Relaxed surfaces of CuIn3As2Se2 (P-4m2)

Miller indices refer to the conventional cell with roughly a = 4.3 Å, c = 11.9 Å. A slab's termination, or an adsorbate's site, needn't be the most stable one. Unless it was free, the lattice is the bulk crystal's, which may come from another functional.

A (001) slab (2 As, 1 Cu, 3 In and 2 Se atoms), relaxed in r2SCAN+rVV10 with the first 3 atoms held:
8
Lattice="4.2241 0 0 0 4.2241 0 0 0 24.8673" pbc="T T F"
As 0 2.112 11.485
In 0 0 13.035
As 2.112 0 14.586
Cu 0 0 7.606
Se 2.112 0 8.267
In 2.112 2.112 10.004
In 2.112 2.112 16.225
Se 0 2.112 17.668
